Relaxed structures from a DFT study of HfCl4 adsorbed on hydroxylated monoclinic ZrO2(001), with 7.5 bridging OH per nm²

They can include metastable forms and reference structures, such as a clean host or a free molecule. Learned potentials proposed many of the starting structures, and made any amorphous part.

A slab (Cl4H16HfO72Zr32), relaxed in r2SCAN+rVV10 with the first 36 atoms held:
125
Lattice="10.2553 0 0 0 10.4642 0 0 0 33" pbc="T T F"
H 3.344 1.965 5.001
H 8.471 1.965 5.001
H 3.344 7.197 5
H 8.47 7.197 5.002
O 3.894 1.322 5.456
O 9.021 1.323 5.457
O 3.893 6.554 5.456
O 9.021 6.554 5.457
H 0.603 0.282 5.557
H 5.73 0.278 5.562
H 0.602 5.511 5.561
H 5.73 5.51 5.561
O 4.349 3.903 5.783
O 9.478 3.904 5.783
O 4.349 9.136 5.783
O 9.477 9.136 5.783
O 1.222 0.825 6.076
O 6.349 0.824 6.078
O 1.222 6.057 6.077
O 6.349 6.056 6.077
Zr 3.026 5.014 6.702
Zr 8.153 5.014 6.702
Zr 3.026 10.246 6.702
Zr 8.154 10.246 6.702
Zr 5.121 2.435 6.93
Zr 10.249 2.435 6.93
Zr 5.122 7.667 6.93
Zr 10.249 7.667 6.93
O 1.74 3.493 7.247
O 6.868 3.492 7.246
O 1.74 8.725 7.247
O 6.868 8.724 7.247
O 3.649 1.244 8.036
O 8.777 1.244 8.037
O 3.649 6.476 8.036
O 8.777 6.476 8.037
O 4.068 3.923 8.334
O 9.199 3.923 8.331
O 4.074 9.16 8.336
O 9.197 9.156 8.347
O 0.856 1.641 8.849
O 0.863 6.873 8.838
O 5.979 1.657 8.857
O 5.981 6.887 8.859
Zr 2.497 2.797 9.236
Zr 7.629 2.799 9.237
Zr 2.497 8.036 9.235
Zr 7.619 8.043 9.248
Zr 4.768 0.221 9.676
Zr 9.888 0.222 9.686
Zr 4.755 5.449 9.671
Zr 9.888 5.456 9.665
O 1.313 4.282 9.982
O 6.446 4.287 9.979
O 1.323 9.527 9.983
O 6.476 9.565 9.969
O 3.194 1.337 10.633
O 3.189 6.575 10.622
O 8.312 6.572 10.629
O 8.309 1.34 10.65
O 3.652 3.873 10.914
O 8.788 3.879 10.906
O 3.677 9.112 10.911
O 8.794 9.123 10.953
O 0.403 6.159 11.542
O 0.401 0.921 11.574
O 5.521 0.896 11.604
O 5.504 6.107 11.566
Zr 2.086 4.986 11.867
Zr 7.227 5.005 11.854
Zr 2.106 10.221 11.88
Zr 7.225 10.223 11.906
Zr 4.318 2.411 12.312
Zr 9.465 2.421 12.306
Zr 9.489 7.646 12.311
Zr 4.362 7.654 12.283
O 6.135 8.629 12.536
O 0.91 8.752 12.639
O 0.856 3.56 12.678
O 5.999 3.552 12.678
O 2.752 1.296 13.228
O 2.793 6.519 13.204
O 7.9 6.519 13.227
O 7.882 1.296 13.282
O 3.195 3.982 13.491
O 8.33 3.993 13.478
O 3.242 9.22 13.492
O 8.397 9.216 13.616
O 5.014 1.841 14.328
O 10.171 1.766 14.297
O 10.242 6.944 14.256
O 5.097 6.982 14.303
Zr 6.786 2.835 14.546
Zr 1.701 2.797 14.635
Zr 1.761 7.961 14.554
Zr 6.842 7.978 14.565
Zr 8.965 5.444 14.848
Zr 3.764 0.255 14.907
Zr 9.004 0.255 14.914
Zr 3.803 5.432 14.856
O 5.685 9.715 14.946
O 0.48 9.55 15.305
H 6.248 10.441 15.284
O 0.532 4.461 15.422
O 5.653 4.47 15.423
O 7.334 1.202 15.8
O 2.328 1.305 15.764
H 1.164 5.078 15.849
O 2.422 6.478 15.76
O 7.704 6.625 15.807
O 8.116 3.793 15.949
H 6.28 5.051 15.889
H 1.035 10.085 15.903
O 2.983 9.051 15.982
O 3.008 3.853 16.054
O 7.873 9.29 16.33
H 3.49 3.237 16.615
H 8.327 8.575 16.799
H 8.082 3.608 16.899
H 3.078 8.809 16.905
Cl 4.831 0.617 17.521
Cl 9.766 0.922 17.466
Hf 7.302 0.538 17.742
Cl 7.244 2.619 18.884
Cl 7.396 9.331 19.4

A slab (Cl4H16HfO72Zr32), relaxed in r2SCAN+rVV10 with the first 36 atoms held:
125
Lattice="10.2553 0 0 0 10.4642 0 0 0 33" pbc="T T F"
H 3.344 1.965 5.001
H 8.471 1.965 5.001
H 3.344 7.197 5
H 8.47 7.197 5.002
O 3.894 1.322 5.456
O 9.021 1.323 5.457
O 3.893 6.554 5.456
O 9.021 6.554 5.457
H 0.603 0.282 5.557
H 5.73 0.278 5.562
H 0.602 5.511 5.561
H 5.73 5.51 5.561
O 4.349 3.903 5.783
O 9.478 3.904 5.783
O 4.349 9.136 5.783
O 9.477 9.136 5.783
O 1.222 0.825 6.076
O 6.349 0.824 6.078
O 1.222 6.057 6.077
O 6.349 6.056 6.077
Zr 3.026 5.014 6.702
Zr 8.153 5.014 6.702
Zr 3.026 10.246 6.702
Zr 8.154 10.246 6.702
Zr 5.121 2.435 6.93
Zr 10.249 2.435 6.93
Zr 5.122 7.667 6.93
Zr 10.249 7.667 6.93
O 1.74 3.493 7.247
O 6.868 3.492 7.246
O 1.74 8.725 7.247
O 6.868 8.724 7.247
O 3.649 1.244 8.036
O 8.777 1.244 8.037
O 3.649 6.476 8.036
O 8.777 6.476 8.037
O 4.069 3.924 8.347
O 9.201 3.928 8.336
O 4.072 9.155 8.331
O 9.195 9.155 8.334
O 5.99 1.642 8.838
O 5.984 6.874 8.849
O 0.854 1.655 8.859
O 0.852 6.889 8.856
Zr 2.491 2.812 9.248
Zr 7.625 2.804 9.236
Zr 2.501 8.032 9.237
Zr 7.625 8.029 9.237
Zr 4.76 0.225 9.665
Zr 9.882 0.217 9.671
Zr 4.76 5.454 9.686
Zr 9.896 5.454 9.676
O 1.348 4.332 9.97
O 6.451 4.295 9.982
O 1.318 9.519 9.98
O 6.441 9.515 9.982
O 3.184 1.34 10.629
O 8.316 1.343 10.622
O 3.181 6.573 10.65
O 8.321 6.569 10.633
O 8.804 3.88 10.911
O 3.66 9.111 10.906
O 8.779 9.105 10.915
O 3.666 3.891 10.953
O 5.53 0.927 11.542
O 0.377 0.876 11.566
O 0.393 6.129 11.604
O 5.529 6.154 11.574
Zr 2.097 4.991 11.906
Zr 7.233 4.99 11.88
Zr 2.099 10.238 11.854
Zr 7.213 10.218 11.868
Zr 4.361 2.415 12.312
Zr 9.489 2.422 12.284
Zr 9.446 7.644 12.312
Zr 4.337 7.653 12.306
O 1.007 3.398 12.536
O 6.037 3.521 12.639
O 0.871 8.785 12.679
O 5.983 8.793 12.678
O 2.772 1.287 13.227
O 7.92 1.287 13.205
O 7.879 6.528 13.229
O 2.754 6.529 13.282
O 8.369 3.988 13.493
O 3.203 9.225 13.477
O 8.322 9.215 13.491
O 3.269 3.985 13.616
O 5.114 1.713 14.255
O 10.224 1.751 14.303
O 5.043 6.999 14.296
O 10.141 7.074 14.328
Zr 1.658 8.068 14.547
Zr 1.714 2.747 14.565
Zr 6.887 2.73 14.555
Zr 6.828 8.03 14.636
Zr 3.836 0.213 14.848
Zr 8.93 0.201 14.856
O 0.557 4.484 14.946
Zr 3.875 5.489 14.914
Zr 8.89 5.488 14.907
O 5.607 4.319 15.305
H 1.119 5.208 15.287
O 0.525 9.703 15.423
O 5.659 9.694 15.421
O 7.549 1.247 15.76
O 2.576 1.395 15.807
O 2.206 6.436 15.8
O 7.457 6.539 15.765
H 6.291 10.312 15.847
H 6.161 4.853 15.904
O 2.988 9.027 15.949
H 1.152 10.284 15.89
O 8.109 3.821 15.982
O 8.134 9.087 16.055
O 2.745 4.06 16.332
H 8.616 8.471 16.615
H 3.2 3.345 16.799
H 8.201 3.58 16.906
H 2.954 8.842 16.899
Cl 9.96 5.843 17.524
Cl 4.639 6.159 17.464
Hf 2.176 5.771 17.743
Cl 2.113 7.855 18.88
Cl 2.279 4.105 19.405

A slab (Cl4H16HfO72Zr32), relaxed in r2SCAN+rVV10 with the first 36 atoms held:
125
Lattice="10.2553 0 0 0 10.4642 0 0 0 33" pbc="T T F"
H 3.344 1.965 5.001
H 8.471 1.965 5.001
H 3.344 7.197 5
H 8.47 7.197 5.002
O 3.894 1.322 5.456
O 9.021 1.323 5.457
O 3.893 6.554 5.456
O 9.021 6.554 5.457
H 0.603 0.282 5.557
H 5.73 0.278 5.562
H 0.602 5.511 5.561
H 5.73 5.51 5.561
O 4.349 3.903 5.783
O 9.478 3.904 5.783
O 4.349 9.136 5.783
O 9.477 9.136 5.783
O 1.222 0.825 6.076
O 6.349 0.824 6.078
O 1.222 6.057 6.077
O 6.349 6.056 6.077
Zr 3.026 5.014 6.702
Zr 8.153 5.014 6.702
Zr 3.026 10.246 6.702
Zr 8.154 10.246 6.702
Zr 5.121 2.435 6.93
Zr 10.249 2.435 6.93
Zr 5.122 7.667 6.93
Zr 10.249 7.667 6.93
O 1.74 3.493 7.247
O 6.868 3.492 7.246
O 1.74 8.725 7.247
O 6.868 8.724 7.247
O 3.649 1.244 8.036
O 8.777 1.244 8.037
O 3.649 6.476 8.036
O 8.777 6.476 8.037
O 4.071 3.923 8.342
O 9.194 3.923 8.349
O 4.068 9.155 8.336
O 9.196 9.155 8.332
O 0.867 1.634 8.83
O 5.991 1.635 8.841
O 0.862 6.866 8.844
O 5.992 6.866 8.839
Zr 2.493 2.803 9.24
Zr 7.62 2.8 9.247
Zr 2.497 8.031 9.238
Zr 7.625 8.032 9.235
Zr 4.75 0.225 9.672
Zr 9.886 0.228 9.669
Zr 4.77 5.453 9.678
Zr 9.892 5.455 9.682
O 1.314 4.281 10.002
O 6.45 4.282 10.004
O 1.302 9.504 9.995
O 6.423 9.502 9.997
O 3.187 1.343 10.622
O 8.311 1.336 10.631
O 3.195 6.566 10.632
O 8.315 6.571 10.635
O 3.669 3.885 10.93
O 3.646 9.111 10.915
O 8.776 9.118 10.902
O 8.793 3.885 10.957
O 0.415 0.952 11.532
O 5.527 0.936 11.552
O 0.407 6.169 11.567
O 5.547 6.158 11.563
Zr 2.097 4.989 11.896
Zr 7.238 4.986 11.903
Zr 2.09 10.231 11.869
Zr 7.209 10.235 11.857
Zr 4.36 2.441 12.309
Zr 9.491 2.416 12.331
Zr 4.316 7.626 12.303
Zr 9.459 7.659 12.291
O 0.892 3.545 12.685
O 6.063 3.515 12.681
O 0.824 8.844 12.703
O 5.96 8.809 12.706
O 2.805 1.295 13.211
O 7.894 1.295 13.226
O 2.73 6.543 13.229
O 7.887 6.531 13.252
O 3.23 3.999 13.523
O 3.19 9.216 13.489
O 8.301 9.213 13.458
O 8.382 3.983 13.614
O 0.004 1.671 14.263
O 5.11 1.723 14.309
O 5.039 6.96 14.261
O 10.156 7.024 14.278
Zr 6.786 8.023 14.546
Zr 1.771 2.726 14.59
Zr 6.858 2.679 14.613
Zr 1.684 8.052 14.618
Zr 8.985 0.151 14.839
H 6.139 5.241 14.845
Zr 3.829 0.182 14.863
Zr 9.038 5.496 14.923
Zr 3.686 5.509 14.967
O 5.695 4.484 15.271
O 0.491 4.29 15.355
O 5.674 9.653 15.429
O 0.521 9.662 15.505
O 7.313 6.362 15.739
O 2.225 6.532 15.742
O 2.473 1.252 15.772
O 7.721 1.282 15.794
O 8.128 8.945 15.971
O 3.015 9.066 16.038
H 6.277 10.158 16.002
H 1.158 10.255 15.952
O 2.95 3.853 16.071
H 0.974 4.735 16.074
O 8.028 3.85 16.203
H 8.584 8.398 16.625
H 3.471 8.473 16.645
H 8.581 3.199 16.654
H 3.47 3.352 16.715
Hf 6.766 5.133 17.337
Cl 4.677 6.435 17.386
Cl 9.472 6.075 17.452
Cl 5.63 2.993 17.772
Cl 7.047 5.533 19.621

A slab (Cl4H16HfO72Zr32), relaxed in r2SCAN+rVV10 with the first 36 atoms held:
125
Lattice="10.2553 0 0 0 10.4642 0 0 0 33" pbc="T T F"
H 3.344 1.965 5.001
H 8.471 1.965 5.001
H 3.344 7.197 5
H 8.47 7.197 5.002
O 3.894 1.322 5.456
O 9.021 1.323 5.457
O 3.893 6.554 5.456
O 9.021 6.554 5.457
H 0.603 0.282 5.557
H 5.73 0.278 5.562
H 0.602 5.511 5.561
H 5.73 5.51 5.561
O 4.349 3.903 5.783
O 9.478 3.904 5.783
O 4.349 9.136 5.783
O 9.477 9.136 5.783
O 1.222 0.825 6.076
O 6.349 0.824 6.078
O 1.222 6.057 6.077
O 6.349 6.056 6.077
Zr 3.026 5.014 6.702
Zr 8.153 5.014 6.702
Zr 3.026 10.246 6.702
Zr 8.154 10.246 6.702
Zr 5.121 2.435 6.93
Zr 10.249 2.435 6.93
Zr 5.122 7.667 6.93
Zr 10.249 7.667 6.93
O 1.74 3.493 7.247
O 6.868 3.492 7.246
O 1.74 8.725 7.247
O 6.868 8.724 7.247
O 3.649 1.244 8.036
O 8.777 1.244 8.037
O 3.649 6.476 8.036
O 8.777 6.476 8.037
O 4.071 3.924 8.342
O 4.068 9.152 8.336
O 9.195 9.154 8.335
O 9.191 3.923 8.354
O 0.868 1.635 8.83
O 5.997 1.631 8.827
O 0.862 6.867 8.843
O 5.995 6.862 8.836
Zr 2.494 2.804 9.241
Zr 7.615 2.804 9.248
Zr 2.497 8.03 9.238
Zr 7.624 8.031 9.238
Zr 4.756 0.226 9.665
Zr 9.888 0.228 9.664
Zr 4.767 5.456 9.678
Zr 9.89 5.458 9.687
O 1.313 4.284 9.996
O 6.444 4.284 10.011
O 1.307 9.507 9.99
O 6.427 9.496 10
O 3.193 1.34 10.622
O 8.32 1.343 10.625
O 3.196 6.57 10.633
O 8.313 6.576 10.646
O 3.667 3.884 10.93
O 3.653 9.113 10.923
O 8.78 9.12 10.915
O 8.782 3.897 10.97
O 0.418 0.95 11.526
O 5.556 0.96 11.511
O 0.412 6.173 11.562
O 5.551 6.181 11.558
Zr 2.104 4.993 11.891
Zr 7.222 5.002 11.912
Zr 2.085 10.22 11.87
Zr 7.219 10.238 11.861
Zr 4.357 2.412 12.301
Zr 9.496 2.415 12.315
Zr 4.321 7.637 12.315
Zr 9.466 7.656 12.307
O 0.888 3.56 12.67
O 6.029 3.553 12.687
O 0.839 8.818 12.69
O 5.959 8.837 12.719
O 2.788 1.289 13.205
O 7.905 1.294 13.216
O 2.756 6.525 13.231
O 7.882 6.534 13.277
O 3.232 3.981 13.532
O 3.187 9.199 13.503
O 8.32 9.221 13.488
O 8.368 3.981 13.636
O 5.168 1.619 14.217
O 0.01 1.691 14.236
O 5.072 6.97 14.289
O 10.18 6.989 14.283
Zr 1.748 2.761 14.577
Zr 6.836 2.752 14.588
Zr 1.692 8.037 14.631
Zr 6.79 8.066 14.561
Zr 8.961 0.231 14.843
Zr 3.808 0.196 14.853
Zr 3.76 5.487 14.942
Zr 8.979 5.501 14.923
O 5.455 4.146 15.333
O 0.401 4.274 15.341
O 0.514 9.686 15.431
O 5.594 9.615 15.492
O 2.539 1.347 15.779
O 7.748 1.456 15.811
O 7.419 6.53 15.835
O 2.384 6.586 15.769
O 8.081 9.112 15.971
H 6.222 10.131 16.021
H 1.122 10.197 15.992
O 2.78 3.936 16.116
H 0.905 4.655 16.081
O 2.943 9.133 16.083
H 5.669 4.333 16.257
O 7.866 4.147 16.388
H 3.428 8.514 16.638
H 3.253 3.327 16.689
H 8.324 3.433 16.852
H 8.085 8.906 16.918
Cl 9.865 6.228 17.471
Cl 4.924 5.96 17.588
Hf 7.413 5.923 17.774
Cl 7.352 8.013 18.904
Cl 7.493 4.262 19.451
